Relaxed point defects in LuO2 (C2/m)

Each is one defect in a periodic cell, named by the atoms that it adds and removes. Nearby atoms may have rearranged, and its site needn't be the most stable one. Unless it was free, the lattice is the bulk crystal's, which may come from another functional.

One interstitial Cl atom (ClLu24O48, charge +1), loosely relaxed in HSE06:
73
Lattice="7.3704 0 -6.0024 -3.3811 8.9419 -0.0008 6.1539 7.1535 6.0054" pbc="T T T"
O 6.305 3.631 -5.174
O 2.92 8.96 -5.101
Lu 5.081 1.839 -4.693
Lu 5.037 5.351 -4.588
Lu 5.057 8.974 -4.591
O 7.829 1.992 -3.464
O 0.916 8.976 -3.426
O 4.358 3.551 -3.258
O 7.764 5.338 -3.255
O 4.276 7.165 -3.176
O 7.674 8.944 -3.212
O 6.509 2.047 -2.916
O 9.868 3.711 -2.766
O 3.015 3.571 -2.729
O 6.426 5.291 -2.728
O 2.919 7.135 -2.651
O 6.347 8.956 -2.607
Cl 3.838 9.563 -1.569
Lu 5.922 10.962 -1.474
Lu 5.729 3.527 -1.356
Lu 2.365 5.337 -1.369
Lu 5.826 6.983 -1.365
Lu 9.098 8.95 -1.359
Lu 9.109 12.537 -1.364
Lu 2.25 1.832 -1.349
Lu 9.136 5.402 -1.345
Lu 1.604 8.735 -1.341
O 4.388 1.808 -0.885
O 1.083 3.603 -0.902
O 7.913 3.624 -0.902
O 4.523 5.287 -0.872
O 7.917 7.145 -0.856
O 11.241 8.943 -0.903
O 7.932 10.772 -0.874
O 7.89 14.311 -0.864
O 0.852 6.889 -0.787
O -2.284 8.945 -0.848
O 4.397 8.391 -0.609
O 5.674 10.633 0.753
O 2.331 1.817 0.89
O 2.382 5.415 0.872
O 5.779 7.096 0.918
O 2.183 8.877 0.853
O 9.076 8.968 0.87
O 2.362 12.466 0.869
O 9.07 12.509 0.899
O 5.73 14.286 0.887
O -1.156 7.155 0.963
Lu 1.107 3.663 1.296
Lu 4.501 12.478 1.33
Lu 4.524 5.347 1.368
Lu 1.018 7.102 1.442
Lu 7.896 7.14 1.386
Lu 1.085 10.726 1.37
Lu 7.829 10.721 1.374
Lu 7.867 14.284 1.369
Lu 4.432 8.881 1.503
O 7.148 8.928 2.713
O 3.754 10.705 2.701
O 0.448 12.532 2.706
O 7.106 12.496 2.724
O 3.781 14.278 2.69
O 3.773 7.115 2.753
O 5.759 12.479 3.248
O 5.854 5.376 3.314
O 2.434 7.168 3.29
O 5.832 8.93 3.314
O 2.426 10.713 3.271
O 9.231 7.123 3.385
Lu 5.096 10.74 4.625
Lu 5.11 7.152 4.666
Lu 4.92 14.216 4.667
O 3.819 12.469 5.157

One interstitial Cl atom (ClLu24O48, atomic moments summing to 0.9 μB), relaxed in HSE06:
73
Lattice="7.3704 0 -6.0024 -3.3811 8.9419 -0.0008 6.1539 7.1535 6.0054" pbc="T T T"
O 6.281 3.574 -5.106
Lu 5.058 1.779 -4.638
Lu 5.047 5.363 -4.636
Lu 5.038 8.937 -4.636
O 4.326 3.563 -3.291
O 4.311 7.159 -3.287
O 7.714 8.928 -3.263
O 0.971 8.959 -3.268
O 4.337 10.704 -3.289
O 7.701 5.358 -3.247
O 6.339 5.366 -2.757
O 6.381 1.767 -2.743
O 2.999 3.561 -2.713
O 9.804 3.57 -2.716
O 2.991 7.166 -2.692
O 6.372 8.898 -2.733
Lu 5.68 3.53 -1.438
Lu 2.229 5.359 -1.358
Lu 5.587 7.175 -1.363
Lu 2.271 8.946 -1.353
Lu 9.085 8.96 -1.364
Lu 5.732 10.663 -1.375
Lu 9.072 12.531 -1.385
Lu 2.288 1.795 -1.35
Lu 9.083 5.322 -1.346
O 4.539 12.33 -0.952
O 4.431 1.798 -0.858
O 4.299 5.359 -0.893
O 11.233 5.366 -0.899
O 7.824 7.232 -0.884
O 11.217 8.949 -0.876
O 4.396 8.966 -0.879
O 7.873 10.732 -0.879
O 1.056 3.559 -0.836
O 1.054 7.166 -0.847
Cl 6.707 5.32 0.07
O 2.258 5.369 0.916
O -1.095 7.154 0.894
O 12.446 7.168 0.856
O 2.249 8.944 0.898
O 9.075 8.935 0.886
O -1.098 10.717 0.897
O 5.735 10.708 0.895
O 2.321 12.422 0.91
O 9.07 12.514 0.87
O 5.815 14.317 0.915
O 5.592 7.363 0.961
Lu 1.054 3.572 1.407
Lu 4.389 5.431 1.38
Lu 1.044 7.143 1.404
Lu 7.824 7.198 1.436
Lu 4.393 9.02 1.391
Lu 1.021 10.698 1.392
Lu 7.86 10.723 1.371
Lu 4.585 12.492 1.406
Lu 7.889 14.317 1.375
O 3.701 7.17 2.726
O 0.371 12.543 2.685
O 7.131 12.506 2.706
O 7.123 8.963 2.762
O 3.753 10.78 2.757
O 3.791 14.309 2.8
O 5.799 5.371 3.259
O 2.382 7.136 3.325
O 9.176 7.167 3.307
O 5.785 8.97 3.308
O 2.406 10.751 3.275
O 5.822 12.512 3.328
Lu 5.077 7.158 4.613
Lu 5.078 10.731 4.664
Lu 5.077 14.313 4.665
O 7.219 7.154 5.133
O 3.845 12.521 5.137

One interstitial Cl atom (ClLu24O48, charge -1), relaxed in HSE06:
73
Lattice="7.3704 0 -6.0024 -3.3811 8.9419 -0.0008 6.1539 7.1535 6.0054" pbc="T T T"
O 6.292 3.586 -5.101
Lu 5.074 1.788 -4.617
Lu 5.046 5.362 -4.626
Lu 5.039 8.928 -4.637
O 4.338 3.57 -3.261
O 4.323 7.157 -3.272
O 0.969 8.949 -3.271
O 7.717 8.917 -3.262
O 4.327 10.695 -3.287
O 7.706 5.36 -3.246
O 6.341 5.36 -2.764
O 6.376 1.765 -2.722
O 3 3.565 -2.711
O 9.779 3.583 -2.688
O 2.994 7.16 -2.7
O 6.371 8.904 -2.745
Lu 2.277 1.784 -1.364
Lu 5.668 3.521 -1.354
Lu 2.248 5.358 -1.354
Lu 5.657 7.186 -1.352
Lu 2.278 8.93 -1.354
Lu 9.121 9.002 -1.357
Lu 5.726 10.666 -1.369
Lu 9.063 12.535 -1.385
Lu 9.051 5.365 -1.329
O 4.312 5.36 -0.9
O 11.224 5.37 -0.891
O 1.049 7.151 -0.851
O 7.893 7.375 -0.919
O 4.406 8.957 -0.877
O 11.253 8.951 -0.859
O 1.017 10.686 -0.886
O 7.862 10.751 -0.866
O 4.519 12.311 -0.944
O 1.057 3.568 -0.84
Cl 6.749 5.364 0.017
O 2.251 1.773 0.885
O 2.28 5.356 0.917
O -1.086 7.148 0.89
O 12.449 7.159 0.865
O 2.261 8.915 0.891
O 9.107 8.98 0.912
O 5.719 10.714 0.902
O 2.237 12.289 0.942
O 9.073 12.518 0.875
O 5.814 14.309 0.922
O 5.609 7.365 0.967
Lu 1.064 3.572 1.416
Lu 4.451 5.363 1.352
Lu 1.062 7.133 1.409
Lu 7.839 7.204 1.378
Lu 4.398 9.005 1.393
Lu 1.005 10.666 1.384
Lu 7.847 10.738 1.379
Lu 4.47 12.485 1.377
Lu 7.878 14.31 1.378
O 3.727 7.143 2.71
O 7.128 8.961 2.746
O 0.345 12.523 2.702
O 7.129 12.509 2.723
O 3.757 10.765 2.773
O 3.781 14.308 2.788
O 5.794 5.365 3.265
O 2.41 7.146 3.324
O 9.165 7.155 3.284
O 5.797 8.972 3.312
O 2.41 10.751 3.288
O 5.8 12.511 3.298
Lu 5.07 7.153 4.611
Lu 5.085 10.74 4.664
Lu 5.076 14.306 4.651
O 3.84 12.522 5.138
O 3.83 16.081 5.128
